Relaxed surfaces of RbLiN2O6 (R-3)

Miller indices refer to the conventional cell with roughly a = 5.0 Å, c = 18.6 Å. A slab's termination, or an adsorbate's site, needn't be the most stable one. Unless it was free, the lattice is the bulk crystal's, which may come from another functional.

A (0001) slab (6 Li, 12 N, 36 O and 6 Rb atoms), relaxed in r2SCAN:
60
Lattice="5.1291 0 0 0 8.8838 0 0 0 33.3285" pbc="T T F"
O 2.788 0.136 7.459
Li 4.736 0.116 8.237
O 1.226 7.859 8.441
N 2.414 8.235 8.352
O 4.2 3.294 9.175
O 3.271 7.828 9.19
O 0.281 1.494 9.377
N 0.166 2.771 9.421
O 1.158 3.443 9.743
Rb 5.111 5.946 10.589
Rb 2.775 1.451 11.033
O 1.235 8.193 12.244
O 2.382 5.539 12.328
O 4.206 8.124 12.41
O 3.935 4.031 12.502
N 0.144 8.777 12.463
N 2.72 4.359 12.574
O 0.125 1.123 12.665
O 1.867 3.494 12.847
Li 2.587 7.342 13.593
Li 0.068 2.992 13.854
N 5.051 5.935 14.845
O 3.848 6.281 14.791
O 0.827 6.794 14.779
O 2.642 0.253 14.931
O 0.208 4.729 15.022
N 2.577 1.496 15.067
O 3.623 2.184 15.079
O 1.466 2.048 15.251
Rb 0 0 16.664
Rb 2.565 4.442 16.664
O 3.663 6.836 18.078
O 1.506 6.699 18.25
O 4.921 4.155 18.307
N 2.553 7.388 18.262
O 2.487 8.63 18.397
O 4.302 2.09 18.55
O 1.281 2.602 18.538
N 0.078 2.949 18.483
Li 5.061 5.892 19.475
Li 2.542 1.542 19.736
O 3.262 5.389 20.481
O 5.004 7.76 20.663
N 2.409 4.525 20.754
O 1.194 4.853 20.826
N 4.985 0.107 20.865
O 0.923 0.76 20.919
O 2.747 3.345 21
O 3.894 0.691 21.084
Rb 2.354 7.433 22.296
Rb 0.018 2.938 22.74
O 3.971 5.441 23.586
N 4.964 6.113 23.907
O 4.848 7.39 23.952
O 1.858 1.056 24.139
O 0.929 5.59 24.154
O 3.903 1.025 24.887
N 2.715 0.648 24.976
Li 0.393 8.768 25.092
O 2.341 8.748 25.869
